Relaxed point defects in TiGe2O6 (P-31m)

Each is one defect in a periodic cell, named by the atoms that it adds and removes. Nearby atoms may have rearranged, and its site needn't be the most stable one. Unless it was free, the lattice is the bulk crystal's, which may come from another functional.

One Ti vacancy (Ge16O48Ti7, charge -4), relaxed in r2SCAN:
71
Lattice="9.6066 0 0 4.8033 8.3196 0 2.4017 -4.1598 8.6268" pbc="T T T"
Ti 4.805 0 -0.001
Ti 2.403 4.16 0
Ti 7.208 4.16 0
O 6.413 0.004 1.134
O 4.025 1.425 1.128
O 6.367 2.772 1.127
O 11.203 2.769 1.134
O 4.023 4.127 1.131
O 8.829 4.193 1.127
O 6.406 5.549 1.137
O 11.167 5.548 1.128
O 8.828 6.901 1.131
O 1.772 -0.006 1.162
O 8.729 1.525 1.167
O 13.531 6.784 1.162
Ge 2.397 1.359 2.117
Ge 7.236 1.401 2.13
Ge 9.582 2.756 2.131
Ge 4.788 5.564 2.13
Ge 12.037 6.926 2.117
Ge 7.201 6.957 2.131
Ge 4.807 2.777 2.174
Ge 9.605 5.547 2.175
O 5.653 -1.416 3.181
O 10.431 -1.424 3.203
O 3.235 0.015 3.237
O 7.973 -0.007 3.205
O 5.653 1.433 3.181
O 10.432 1.413 3.205
O 12.812 2.717 3.181
O 7.995 2.795 3.238
O 10.346 4.142 3.181
O 5.545 4.18 3.188
O 12.783 5.529 3.236
O 8.021 5.609 3.188
Ti 4.802 -0.002 4.314
Ti 9.605 0.006 4.27
Ti 12.015 4.163 4.313
Ti 7.21 4.155 4.356
O 4.033 -1.368 5.39
O 8.794 -1.449 5.439
O 6.469 0.019 5.446
O 11.271 -0.019 5.439
O 4.003 1.444 5.446
O 8.82 1.365 5.389
O 6.383 2.748 5.422
O 11.163 2.728 5.445
O 13.581 4.146 5.39
O 8.842 4.168 5.422
O 6.385 5.585 5.424
O 11.162 5.577 5.446
Ge 4.778 -2.765 6.509
Ge 9.615 -2.796 6.496
Ge 7.21 -1.385 6.453
Ge 12.027 -1.403 6.496
Ge 7.234 1.404 6.497
Ge 12.007 1.384 6.452
Ge 9.58 2.759 6.496
Ge 14.419 2.801 6.51
O 7.987 -2.74 7.496
O 3.284 -2.623 7.465
O 5.648 -1.387 7.499
O 10.41 -1.388 7.49
O 7.987 -0.033 7.501
O 12.793 0.034 7.495
O 5.612 1.392 7.493
O 10.448 1.388 7.5
O 8.088 2.635 7.46
O 12.79 2.736 7.498
O 10.402 4.157 7.493
O 15.043 4.166 7.465

One Ti vacancy (Ge16O48Ti7, charge -3, atomic moments summing to 0.9 μB), loosely relaxed in r2SCAN:
71
Lattice="9.6066 0 0 4.8033 8.3196 0 2.4017 -4.1598 8.6268" pbc="T T T"
Ti 4.805 0.001 0
Ti 2.404 4.16 0
Ti 7.207 4.16 0
O 6.423 0.001 1.122
O 4.018 1.421 1.128
O 6.368 2.77 1.126
O 11.201 2.759 1.122
O 4.024 4.132 1.132
O 8.83 4.191 1.126
O 6.404 5.552 1.133
O 11.174 5.552 1.128
O 8.823 6.903 1.132
O 1.759 -0.007 1.159
O 8.731 1.52 1.164
O 13.541 6.796 1.156
Ge 2.401 1.366 2.127
Ge 7.231 1.402 2.13
Ge 9.584 2.76 2.131
Ge 4.794 5.555 2.137
Ge 7.206 6.947 2.138
Ge 12.03 6.925 2.126
Ge 4.808 2.774 2.173
Ge 9.607 5.544 2.173
O 5.648 -1.416 3.181
O 10.431 -1.424 3.194
O 3.225 0.012 3.231
O 7.976 -0.009 3.194
O 5.65 1.427 3.18
O 10.433 1.41 3.195
O 12.815 2.723 3.181
O 7.997 2.79 3.239
O 10.352 4.141 3.18
O 5.552 4.175 3.19
O 12.79 5.535 3.231
O 8.022 5.601 3.191
Ti 4.799 -0.004 4.314
Ti 9.603 0.011 4.285
Ti 7.213 4.15 4.342
Ti 12.018 4.165 4.313
O 4.025 -1.374 5.396
O 8.793 -1.44 5.436
O 6.463 0.02 5.447
O 11.264 -0.014 5.436
O 4 1.438 5.445
O 8.818 1.37 5.388
O 11.165 2.734 5.447
O 6.383 2.751 5.432
O 13.591 4.149 5.395
O 8.84 4.169 5.432
O 6.385 5.585 5.433
O 11.168 5.576 5.446
Ge 4.785 -2.765 6.5
Ge 9.61 -2.786 6.488
Ge 7.209 -1.384 6.454
Ge 12.021 -1.394 6.489
Ge 7.232 1.401 6.497
Ge 12.007 1.386 6.453
Ge 9.585 2.759 6.496
Ge 14.415 2.795 6.5
O 7.992 -2.742 7.495
O 3.274 -2.636 7.472
O 5.641 -1.391 7.499
O 10.412 -1.391 7.494
O 7.985 -0.031 7.501
O 12.792 0.029 7.495
O 5.614 1.402 7.505
O 10.447 1.391 7.501
O 8.084 2.641 7.462
O 12.797 2.74 7.499
O 10.393 4.16 7.504
O 15.056 4.168 7.468

One Ge vacancy (Ge15O48Ti8, charge -4), loosely relaxed in r2SCAN:
71
Lattice="9.6066 0 0 4.8033 8.3196 0 2.4017 -4.1598 8.6268" pbc="T T T"
Ti 4.814 0.007 0.037
Ti 7.288 4.148 0.05
Ti 9.568 0.07 0.05
Ti 11.968 4.094 0.054
O 11.318 2.789 1.046
O 8.741 4.238 1.044
O 1.649 0.012 1.126
O 6.429 0.018 1.135
O 8.777 1.29 1.05
O 3.978 1.395 1.134
O 6.396 2.726 1.129
O 4.064 4.151 1.13
O 6.388 5.599 1.13
O 11.176 5.577 1.129
O 8.817 6.903 1.134
O 13.576 6.887 1.127
Ge 2.278 1.456 2.156
Ge 7.337 1.461 2.156
Ge 4.806 2.747 2.156
Ge 9.606 5.402 2.154
Ge 4.809 5.548 2.155
Ge 7.232 6.948 2.155
Ge 11.987 6.946 2.155
O 5.6 -1.415 3.177
O 10.445 -1.43 3.18
O 3.184 0.022 3.176
O 7.962 0.013 3.181
O 5.634 1.397 3.175
O 12.822 2.728 3.181
O 5.549 4.152 3.183
O 8.041 5.58 3.184
O 12.833 5.601 3.18
O 10.445 1.289 3.266
O 7.909 2.795 3.26
O 10.477 4.244 3.264
Ti 4.817 0.001 4.273
Ti 9.641 0.076 4.26
Ti 7.248 4.089 4.26
Ti 11.932 4.155 4.255
O 3.99 -1.413 5.434
O 8.783 -1.435 5.442
O 6.434 0.003 5.422
O 3.985 1.416 5.433
O 8.776 1.418 5.438
O 6.382 2.734 5.446
O 11.189 2.734 5.445
O 13.653 4.149 5.444
O 8.863 4.169 5.443
O 6.387 5.585 5.445
O 11.258 -0.009 5.457
O 11.202 5.591 5.457
Ge 9.605 -2.782 6.441
Ge 4.82 -2.766 6.469
Ge 7.226 -1.376 6.469
Ge 12.002 -1.398 6.465
Ge 7.198 1.387 6.496
Ge 12.011 1.387 6.468
Ge 9.595 2.77 6.473
Ge 14.417 2.776 6.468
O 8.025 -2.752 7.515
O 3.241 -2.731 7.493
O 5.641 -1.417 7.48
O 10.42 -1.431 7.499
O 7.954 0.002 7.495
O 12.767 0.001 7.492
O 5.618 1.428 7.493
O 10.426 1.432 7.481
O 8.032 2.736 7.492
O 12.826 2.741 7.504
O 10.38 4.159 7.504
O 15.167 4.158 7.491

One interstitial O atom (Ge16O49Ti8, charge -2), loosely relaxed in r2SCAN:
73
Lattice="9.6066 0 0 4.8033 8.3196 0 2.4017 -4.1598 8.6268" pbc="T T T"
Ti 9.603 0.003 0.321
O 1.909 -0.004 1.012
O 8.651 1.651 1.007
O 13.457 6.665 1.015
O 6.429 -0.005 1.112
O 4.019 1.421 1.124
O 11.196 2.747 1.112
O 6.362 2.76 1.121
O 4.031 4.124 1.12
O 8.835 4.189 1.12
O 11.167 5.548 1.124
O 6.391 5.567 1.114
O 8.82 6.889 1.12
O 9.607 0.003 2.152
Ge 2.436 1.402 2.154
Ge 7.172 1.402 2.153
Ge 4.805 2.771 2.155
Ge 9.606 2.808 2.152
Ge 4.804 5.505 2.157
Ge 9.606 5.542 2.155
Ge 7.237 6.91 2.156
Ge 11.974 6.91 2.155
O 5.588 -1.428 3.186
O 3.178 -0.002 3.198
O 5.59 1.424 3.189
O 8.02 2.745 3.195
O 12.85 2.764 3.185
O 5.575 4.125 3.189
O 10.378 4.189 3.189
O 8.047 5.553 3.188
O 12.82 5.564 3.198
O 7.701 -0.004 3.296
O 10.561 1.65 3.297
O 5.754 6.667 3.299
Ti 9.61 -0.006 3.99
Ti 4.813 0.004 4.329
Ti 7.203 4.159 4.337
Ti 11.997 4.15 4.328
O 3.997 -1.418 5.44
O 8.784 -1.448 5.405
O 11.268 -0.013 5.404
O 3.996 1.425 5.436
O 8.784 1.421 5.411
O 6.384 2.748 5.441
O 13.636 4.147 5.439
O 8.835 4.163 5.441
O 11.175 5.57 5.435
O 6.409 0.004 5.468
O 11.2 2.769 5.468
O 6.411 5.532 5.476
Ge 7.226 -1.39 6.43
Ge 11.998 1.364 6.431
Ge 4.782 -2.777 6.505
Ge 9.606 -2.778 6.467
Ge 12.009 -1.39 6.468
Ge 7.234 1.4 6.468
Ge 9.578 2.753 6.468
Ge 14.42 2.788 6.506
O 3.225 -2.719 7.53
O 8.011 -2.749 7.496
O 5.637 -1.417 7.5
O 10.4 -1.379 7.458
O 7.977 -0.01 7.495
O 12.781 0.005 7.496
O 5.611 1.384 7.469
O 10.427 1.405 7.495
O 8.029 2.73 7.524
O 12.815 2.727 7.5
O 10.404 4.15 7.468
O 15.149 4.166 7.53
Ti 4.815 0.001 8.607
Ti 9.61 -0.009 8.599
Ti 11.998 4.149 8.607

One interstitial O atom (Ge16O49Ti8, charge -1, atomic moments summing to 0.9 μB), loosely relaxed in r2SCAN:
73
Lattice="9.6066 0 0 4.8033 8.3196 0 2.4017 -4.1598 8.6268" pbc="T T T"
Ti 9.619 -0.025 0.202
O 1.884 -0.015 0.998
O 13.478 6.679 0.999
O 6.442 0 1.119
O 4.014 1.414 1.125
O 8.703 1.563 1.077
O 11.186 2.739 1.119
O 6.374 2.751 1.126
O 4.032 4.115 1.11
O 8.837 4.174 1.126
O 11.176 5.549 1.125
O 6.391 5.566 1.11
O 8.827 6.884 1.111
Ge 4.796 5.494 2.132
Ge 7.251 6.911 2.132
O 9.605 0.002 2.15
Ge 2.427 1.398 2.154
Ge 7.159 1.401 2.177
Ge 4.799 2.768 2.155
Ge 9.614 2.82 2.177
Ge 9.611 5.545 2.155
Ge 11.983 6.915 2.155
O 5.593 -1.421 3.184
O 3.165 -0.007 3.19
O 5.583 1.429 3.199
O 8.019 2.746 3.199
O 12.841 2.763 3.184
O 5.573 4.14 3.184
O 10.378 4.198 3.199
O 8.035 5.562 3.184
O 12.83 5.573 3.19
O 5.705 6.754 3.23
O 7.725 0.007 3.311
O 10.539 1.633 3.311
Ti 9.594 0.019 4.107
Ti 4.803 -0.004 4.329
Ti 7.202 4.161 4.33
Ti 12.009 4.155 4.328
O 3.987 -1.422 5.442
O 8.793 -1.426 5.413
O 11.246 -0.01 5.413
O 3.988 1.421 5.434
O 8.786 1.418 5.417
O 6.389 2.748 5.441
O 8.833 4.16 5.441
O 13.645 4.153 5.442
O 6.397 5.557 5.447
O 11.183 5.575 5.433
O 6.406 0 5.466
O 11.204 2.769 5.466
Ge 7.219 -1.389 6.44
Ge 12 1.371 6.44
Ge 4.79 -2.778 6.495
Ge 9.61 -2.775 6.468
Ge 12.004 -1.392 6.468
Ge 7.22 1.392 6.468
Ge 9.592 2.761 6.468
Ge 14.418 2.781 6.495
O 3.216 -2.74 7.523
O 8.021 -2.744 7.494
O 5.629 -1.421 7.502
O 10.415 -1.404 7.488
O 7.979 -0.006 7.495
O 12.773 -0.001 7.494
O 5.608 1.383 7.47
O 10.423 1.405 7.495
O 8.026 2.734 7.518
O 12.823 2.732 7.502
O 10.406 4.153 7.469
O 15.172 4.162 7.523
Ti 4.803 -0.003 8.607
Ti 9.61 -0.009 8.606
Ti 12.008 4.156 8.607

One interstitial Ti atom (Ge16O48Ti9, charge +4), loosely relaxed in r2SCAN:
73
Lattice="9.6066 0 0 4.8033 8.3196 0 2.4017 -4.1598 8.6268" pbc="T T T"
Ti 9.815 8.185 0.003
O 6.476 -0.018 1.142
O 3.932 1.394 1.14
O 8.813 1.395 1.123
O 6.384 2.731 1.092
O 4.008 4.17 1.107
O 8.868 4.158 1.113
O 6.387 5.597 1.115
O 11.185 5.626 1.146
O 8.8 6.926 1.127
O 13.553 6.887 1.139
O 1.647 0.059 1.159
O 11.237 2.7 1.166
Ge 4.816 2.796 2.093
Ge 7.22 1.409 2.152
Ge 9.581 2.781 2.169
Ge 4.817 5.548 2.155
Ge 9.588 5.543 2.17
Ge 7.217 6.911 2.17
Ge 12.005 6.936 2.267
Ge 2.387 1.382 2.608
O 5.601 1.422 3.14
O 5.603 -1.421 3.215
O 10.423 -1.397 3.164
O 7.95 0.022 3.214
O 8.004 2.753 3.171
O 12.899 2.782 3.239
O 5.563 4.155 3.163
O 10.408 4.161 3.166
O 8.02 5.556 3.19
O 12.851 5.576 3.199
O 3.183 -0.062 3.253
O 10.354 1.459 3.276
Ti 4.905 0.063 4.312
Ti 7.131 4.148 4.259
Ti 12.038 4.178 4.311
Ti 9.557 -0.052 4.363
O 8.839 4.081 5.345
O 3.935 -1.367 5.369
O 11.22 0.012 5.432
O 3.97 1.408 5.409
O 6.393 2.719 5.408
O 13.654 4.186 5.424
O 11.258 5.623 5.384
O 8.78 -1.415 5.459
O 6.431 -0.016 5.483
O 8.785 1.399 5.451
O 11.207 2.777 5.458
O 6.401 5.568 5.458
Ge 4.788 -2.779 6.008
Ge 14.41 2.774 6.356
Ge 9.612 -2.758 6.468
Ge 7.228 -1.383 6.529
Ge 11.991 -1.361 6.453
Ge 7.23 1.394 6.471
Ge 11.993 1.376 6.452
Ge 9.599 2.752 6.455
O 3.275 -2.757 7.461
O 8.014 -2.77 7.516
O 5.573 -1.445 7.483
O 10.439 -1.423 7.508
O 7.957 0.008 7.53
O 12.798 0.002 7.497
O 10.435 1.446 7.51
O 5.622 1.461 7.481
O 12.864 2.717 7.477
O 8.014 2.779 7.499
O 15.14 4.139 7.484
O 10.359 4.223 7.459
Ti 4.793 -2.778 8.621
Ti 9.629 0.017 8.625
Ti 14.396 0.251 8.621
Ti 16.6 4.04 8.626

One interstitial Ti atom (Ge16O48Ti9, charge +3, atomic moments summing to 0.9 μB), loosely relaxed in r2SCAN:
73
Lattice="9.6066 0 0 4.8033 8.3196 0 2.4017 -4.1598 8.6268" pbc="T T T"
Ti 9.795 8.197 0.008
O 6.468 -0.01 1.139
O 8.813 1.419 1.14
O 6.385 2.734 1.091
O 4.009 4.162 1.102
O 8.867 4.16 1.119
O 6.394 5.593 1.122
O 11.179 5.611 1.139
O 8.8 6.92 1.141
O 13.544 6.874 1.142
O 1.654 0.026 1.221
O 3.921 1.385 1.159
O 11.228 2.701 1.164
Ge 7.225 1.41 2.147
Ge 4.811 2.791 2.089
Ge 4.808 5.56 2.138
Ge 9.585 2.782 2.181
Ge 9.596 5.542 2.175
Ge 7.22 6.899 2.196
Ge 12.02 6.935 2.232
Ge 2.4 1.367 2.593
O 5.608 1.428 3.139
O 5.619 -1.416 3.206
O 10.421 -1.408 3.186
O 7.951 0.02 3.212
O 8.002 2.754 3.18
O 12.894 2.779 3.238
O 5.558 4.159 3.154
O 10.408 4.161 3.17
O 8.028 5.549 3.2
O 12.844 5.57 3.198
O 3.195 -0.065 3.276
O 10.367 1.457 3.284
Ti 4.911 0.066 4.311
Ti 7.121 4.142 4.267
Ti 12.048 4.185 4.311
Ti 9.548 -0.06 4.354
O 3.939 -1.356 5.346
O 8.844 4.094 5.339
O 11.219 0.023 5.423
O 3.983 1.419 5.418
O 8.785 1.397 5.443
O 6.392 2.72 5.411
O 13.645 4.183 5.425
O 6.391 5.574 5.437
O 11.253 5.621 5.385
O 8.78 -1.421 5.468
O 6.439 -0.013 5.483
O 11.207 2.777 5.452
Ge 4.783 -2.761 6.027
Ge 11.984 -1.352 6.428
Ge 11.997 1.385 6.448
Ge 9.601 2.753 6.441
Ge 14.414 2.787 6.391
Ge 9.618 -2.772 6.484
Ge 7.223 -1.384 6.533
Ge 7.233 1.396 6.475
O 3.247 -2.737 7.403
O 8.008 -2.765 7.52
O 5.56 -1.452 7.464
O 10.439 -1.414 7.501
O 7.96 0.007 7.532
O 12.793 0.005 7.482
O 10.435 1.443 7.503
O 5.624 1.451 7.484
O 12.848 2.719 7.483
O 8.034 2.766 7.482
O 15.124 4.137 7.482
O 10.353 4.215 7.459
Ti 4.735 -2.812 8.623
Ti 9.634 0.019 8.625
Ti 14.395 0.227 8.614
Ti 16.694 4.095 8.625

One interstitial Ge atom (Ge17O48Ti8, charge +4), loosely relaxed in r2SCAN:
73
Lattice="9.6066 0 0 4.8033 8.3196 0 2.4017 -4.1598 8.6268" pbc="T T T"
Ti 9.819 8.184 0.001
O 6.476 -0.019 1.141
O 1.653 0.106 1.139
O 3.891 1.378 1.123
O 8.808 1.393 1.121
O 6.375 2.731 1.088
O 11.272 2.671 1.144
O 4.006 4.174 1.105
O 8.872 4.152 1.106
O 6.39 5.604 1.109
O 11.187 5.628 1.145
O 8.804 6.924 1.122
O 13.554 6.889 1.139
Ge 4.801 2.795 2.083
Ge 7.213 1.411 2.153
Ge 9.586 2.768 2.154
Ge 9.589 5.535 2.167
Ge 4.823 5.552 2.155
Ge 7.224 6.923 2.154
Ge 12.007 6.937 2.273
Ge 2.385 1.382 2.6
O 10.43 -1.381 3.146
O 5.582 1.417 3.122
O 10.419 4.148 3.143
O 5.6 -1.426 3.214
O 7.944 0.026 3.219
O 8.004 2.753 3.165
O 12.897 2.782 3.246
O 5.565 4.154 3.158
O 8.018 5.557 3.181
O 12.857 5.578 3.2
O 3.18 -0.062 3.257
O 10.355 1.464 3.285
Ti 4.892 0.054 4.312
Ti 7.14 4.148 4.253
Ti 12.039 4.18 4.311
Ti 9.561 -0.046 4.369
O 8.844 4.079 5.336
O 3.935 -1.371 5.366
O 11.22 0.01 5.441
O 3.965 1.408 5.41
O 6.394 2.711 5.403
O 13.658 4.19 5.422
O 11.256 5.623 5.378
O 8.779 -1.413 5.465
O 6.417 -0.03 5.501
O 8.787 1.399 5.457
O 11.202 2.793 5.48
O 6.419 5.567 5.476
Ge 4.788 -2.782 6.021
Ge 14.412 2.774 6.35
Ge 9.618 -2.755 6.468
Ge 7.22 -1.396 6.54
Ge 12.005 -1.36 6.469
Ge 7.228 1.385 6.469
Ge 11.987 1.38 6.455
Ge 9.59 2.762 6.469
O 3.319 -2.777 7.48
O 8.017 -2.773 7.518
O 5.538 -1.473 7.501
O 10.447 -1.424 7.514
O 7.952 0 7.534
O 12.798 0.007 7.502
O 5.621 1.462 7.481
O 10.431 1.452 7.517
O 12.867 2.718 7.478
O 8.01 2.775 7.501
O 15.143 4.138 7.483
O 10.351 4.269 7.479
Ge 4.799 -2.773 8.624
Ti 9.626 0.015 8.625
Ti 14.396 0.256 8.621
Ti 16.601 4.041 8.625

One interstitial Ge atom (Ge17O48Ti8, charge +2), loosely relaxed in r2SCAN:
73
Lattice="9.6066 0 0 4.8033 8.3196 0 2.4017 -4.1598 8.6268" pbc="T T T"
Ti 0.075 -0.005 0.042
Ti 7.161 4.15 0.002
Ti 11.994 4.18 0.003
Ge 4.058 0.012 0.213
O 8.733 1.389 1.143
O 11.148 2.765 1.138
O 3.995 4.148 1.137
O 8.797 4.177 1.109
O 6.34 5.552 1.148
O 11.169 5.637 1.15
O 1.605 0.006 1.19
O 3.788 1.506 1.209
O 6.352 2.675 1.151
O 8.593 6.829 1.196
O 13.545 6.919 1.159
O 6.483 -0.009 1.402
Ge 9.568 2.794 2.088
Ge 4.768 5.522 2.141
Ge 4.774 2.779 2.194
Ge 9.584 5.548 2.152
Ge 2.316 1.433 2.291
Ge 7.211 1.431 2.327
Ge 7.111 6.894 2.283
Ge 12.033 6.888 2.332
O 5.581 -1.453 3.23
O 10.344 -1.432 3.219
O 3.106 -0.007 3.228
O 5.564 1.425 3.228
O 10.35 1.47 3.219
O 8.05 2.785 3.207
O 12.789 2.779 3.25
O 5.563 4.156 3.194
O 10.348 4.165 3.181
O 12.828 5.529 3.24
O 8.018 5.558 3.224
O 7.965 0.015 3.291
Ti 4.767 -0.043 4.31
Ti 9.602 0.049 4.333
Ti 11.912 4.139 4.312
Ti 7.228 4.18 4.289
O 8.717 -1.357 5.342
O 3.911 1.363 5.349
O 6.392 -0.005 5.432
O 11.212 0.009 5.447
O 6.444 2.694 5.36
O 8.807 4.16 5.424
O 13.651 4.161 5.382
O 6.442 5.631 5.367
O 3.948 -1.399 5.451
O 8.758 1.405 5.453
O 11.167 2.769 5.502
O 11.167 5.547 5.495
Ge 9.645 -2.669 6.188
Ge 14.452 2.677 6.193
Ge 4.736 -2.748 6.441
Ge 7.161 -1.371 6.445
Ge 9.538 2.752 6.45
Ge 11.995 -1.354 6.516
Ge 7.187 1.358 6.495
Ge 11.974 1.377 6.468
O 8.176 -2.63 7.397
O 10.391 -1.404 7.445
O 5.593 1.407 7.444
O 12.985 2.645 7.408
O 15.203 4.156 7.356
O 3.159 -2.726 7.515
O 5.608 -1.442 7.513
O 7.948 -0.021 7.503
O 12.76 0.025 7.516
O 10.409 1.446 7.52
O 7.96 2.725 7.512
O 10.066 4.164 7.524
Ti 13.519 4.172 8.277

One interstitial Ge atom (Ge17O48Ti8, charge +3, atomic moments summing to 0.9 μB), loosely relaxed in r2SCAN:
73
Lattice="9.6066 0 0 4.8033 8.3196 0 2.4017 -4.1598 8.6268" pbc="T T T"
Ti 7.161 4.153 0.007
Ti 11.987 4.173 0.009
Ti 0.092 -0.004 0.052
Ge 3.937 0.013 0.277
O 1.701 0.006 1.15
O 8.738 1.379 1.143
O 11.159 2.753 1.142
O 4.001 4.152 1.135
O 8.806 4.174 1.112
O 11.175 5.629 1.148
O 3.826 1.517 1.198
O 6.361 2.692 1.154
O 6.351 5.567 1.151
O 8.628 6.819 1.185
O 13.549 6.93 1.154
O 6.427 -0.007 1.377
Ge 9.567 2.781 2.09
Ge 4.769 5.534 2.14
Ge 4.801 2.809 2.21
Ge 9.607 5.522 2.165
Ge 2.325 1.446 2.312
Ge 7.207 1.431 2.316
Ge 7.117 6.885 2.303
Ge 12.032 6.888 2.318
O 5.582 -1.452 3.223
O 10.345 -1.42 3.215
O 3.122 -0.004 3.211
O 5.568 1.435 3.228
O 10.35 1.45 3.212
O 8.05 2.781 3.209
O 12.81 2.782 3.242
O 10.358 4.146 3.189
O 5.572 4.179 3.206
O 12.829 5.532 3.237
O 8.033 5.558 3.218
O 7.948 0.012 3.273
Ti 4.782 -0.046 4.31
Ti 9.592 0.048 4.329
Ti 11.913 4.149 4.312
Ti 7.23 4.174 4.291
O 3.937 -1.392 5.439
O 8.7 -1.364 5.359
O 6.384 0.012 5.437
O 11.197 -0.012 5.441
O 3.895 1.362 5.357
O 8.742 1.399 5.445
O 6.438 2.713 5.381
O 8.821 4.161 5.427
O 13.651 4.159 5.416
O 6.436 5.613 5.386
O 11.168 2.75 5.473
O 11.169 5.564 5.473
Ge 9.634 -2.661 6.193
Ge 14.438 2.662 6.188
Ge 4.741 -2.731 6.414
Ge 7.145 -1.356 6.448
Ge 9.544 2.737 6.419
Ge 11.991 -1.367 6.52
Ge 7.184 1.371 6.507
Ge 11.952 1.356 6.458
O 8.106 -2.66 7.431
O 10.377 -1.424 7.449
O 5.576 1.43 7.447
O 12.909 2.665 7.432
O 15.202 4.159 7.422
O 3.182 -2.743 7.514
O 5.596 -1.44 7.509
O 7.94 -0.016 7.509
O 12.751 0.019 7.515
O 10.397 1.444 7.512
O 7.985 2.745 7.514
O 10.169 4.165 7.459
Ti 13.539 4.162 8.235

O in place of one Ti atom (Ge16O49Ti7, charge +2, atomic moments summing to 3.4 μB), loosely relaxed in r2SCAN:
72
Lattice="9.6066 0 0 4.8033 8.3196 0 2.4017 -4.1598 8.6268" pbc="T T T"
O 9.525 -0.137 0.776
O 13.715 7.117 0.975
O 1.799 -0.052 1.087
O 6.47 -0.034 1.105
O 3.988 1.404 1.112
O 8.651 1.54 1.1
O 11.171 2.708 1.069
O 6.355 2.759 1.137
O 4.05 4.197 1.144
O 8.819 4.157 1.122
O 6.346 5.588 1.117
O 11.226 5.593 1.139
O 8.817 6.877 1.13
Ge 2.391 1.373 2.133
Ge 4.777 2.747 2.149
Ge 9.604 2.76 2.13
Ge 9.602 5.515 2.139
Ge 7.167 1.391 2.167
Ge 7.23 6.918 2.163
Ge 4.868 5.464 2.27
Ge 11.899 6.945 2.267
O 7.98 -0.01 3.144
O 10.403 1.387 3.141
O 12.852 5.623 3.142
O 5.558 -1.45 3.226
O 10.419 -1.421 3.157
O 3.178 -0.004 3.208
O 5.61 1.41 3.191
O 12.8 2.742 3.158
O 8.006 2.762 3.23
O 5.581 4.098 3.248
O 10.36 4.139 3.171
O 8.005 5.544 3.195
Ti 4.75 -0.007 4.326
Ti 9.61 0.032 4.325
Ti 7.243 4.134 4.279
Ti 11.995 4.12 4.325
O 3.976 -1.422 5.423
O 8.778 -1.411 5.408
O 6.434 -0.01 5.419
O 11.237 -0.001 5.423
O 3.972 1.416 5.433
O 8.791 1.405 5.4
O 11.189 2.727 5.411
O 13.618 4.157 5.388
O 11.191 5.563 5.416
O 6.403 2.77 5.527
O 8.808 4.155 5.524
O 6.401 5.542 5.523
Ge 9.568 -2.75 6.433
Ge 7.191 1.342 6.446
Ge 14.377 2.759 6.446
Ge 4.831 -2.76 6.462
Ge 7.199 -1.393 6.459
Ge 11.997 -1.364 6.465
Ge 12.005 1.376 6.486
Ge 9.634 2.753 6.457
O 3.239 -2.709 7.514
O 8.014 -2.746 7.491
O 5.626 -1.408 7.498
O 10.394 -1.385 7.477
O 7.966 -0.01 7.491
O 12.775 0.002 7.507
O 5.613 1.415 7.513
O 10.421 1.411 7.495
O 8.056 2.672 7.492
O 12.816 2.741 7.489
O 10.406 4.153 7.476
O 15.094 4.172 7.484
Ti 4.82 0.025 8.616
Ti 9.597 -0.045 8.605
Ti 11.975 4.148 8.608

O in place of one Ti atom (Ge16O49Ti7, charge -2, atomic moments summing to 1.8 μB), loosely relaxed in r2SCAN:
72
Lattice="9.6066 0 0 4.8033 8.3196 0 2.4017 -4.1598 8.6268" pbc="T T T"
O 14.161 7.895 0.561
O 13.561 6.85 1.038
O 1.802 -0.013 1.145
O 6.434 -0.005 1.142
O 4.005 1.431 1.12
O 8.69 1.558 1.145
O 6.355 2.768 1.129
O 11.196 2.767 1.126
O 4.042 4.183 1.14
O 8.833 4.183 1.118
O 6.383 5.56 1.145
O 11.202 5.594 1.138
O 8.828 6.898 1.126
Ge 2.395 1.376 2.127
Ge 9.586 2.768 2.143
Ge 7.228 6.945 2.143
Ge 7.208 1.416 2.157
Ge 4.792 2.763 2.167
Ge 4.861 5.473 2.241
Ge 9.592 5.536 2.156
Ge 11.922 6.95 2.229
O 10.412 -1.42 3.144
O 5.589 -1.431 3.224
O 3.206 0.016 3.23
O 7.987 -0.018 3.151
O 5.631 1.421 3.182
O 10.422 1.406 3.175
O 12.806 2.736 3.176
O 8.005 2.782 3.234
O 5.561 4.117 3.234
O 10.357 4.154 3.175
O 8.016 5.591 3.187
O 12.834 5.609 3.154
Ti 4.761 0.011 4.336
Ti 9.63 0.024 4.324
Ti 11.988 4.136 4.341
Ti 7.239 4.149 4.381
O 4.018 -1.363 5.398
O 8.793 -1.437 5.424
O 6.46 0.013 5.433
O 11.259 -0.02 5.44
O 3.982 1.444 5.446
O 8.826 1.356 5.371
O 6.384 2.741 5.423
O 11.168 2.733 5.432
O 8.851 4.157 5.431
O 13.561 4.161 5.367
O 6.382 5.582 5.417
O 11.167 5.572 5.44
Ge 7.205 -1.384 6.446
Ge 4.774 -2.76 6.513
Ge 9.608 -2.789 6.475
Ge 12.027 -1.42 6.506
Ge 7.218 1.39 6.476
Ge 12.004 1.381 6.472
Ge 9.585 2.759 6.503
Ge 14.41 2.797 6.482
O 8.089 2.604 7.442
O 15.016 4.164 7.44
O 7.986 -2.737 7.488
O 3.282 -2.639 7.47
O 5.646 -1.381 7.501
O 10.404 -1.391 7.486
O 7.986 -0.035 7.491
O 12.787 0.03 7.503
O 5.609 1.405 7.499
O 10.442 1.389 7.495
O 12.788 2.743 7.489
O 10.403 4.157 7.489
Ti 4.795 -0.012 8.611
Ti 9.59 -0.018 8.614
Ti 12.015 4.164 8.606
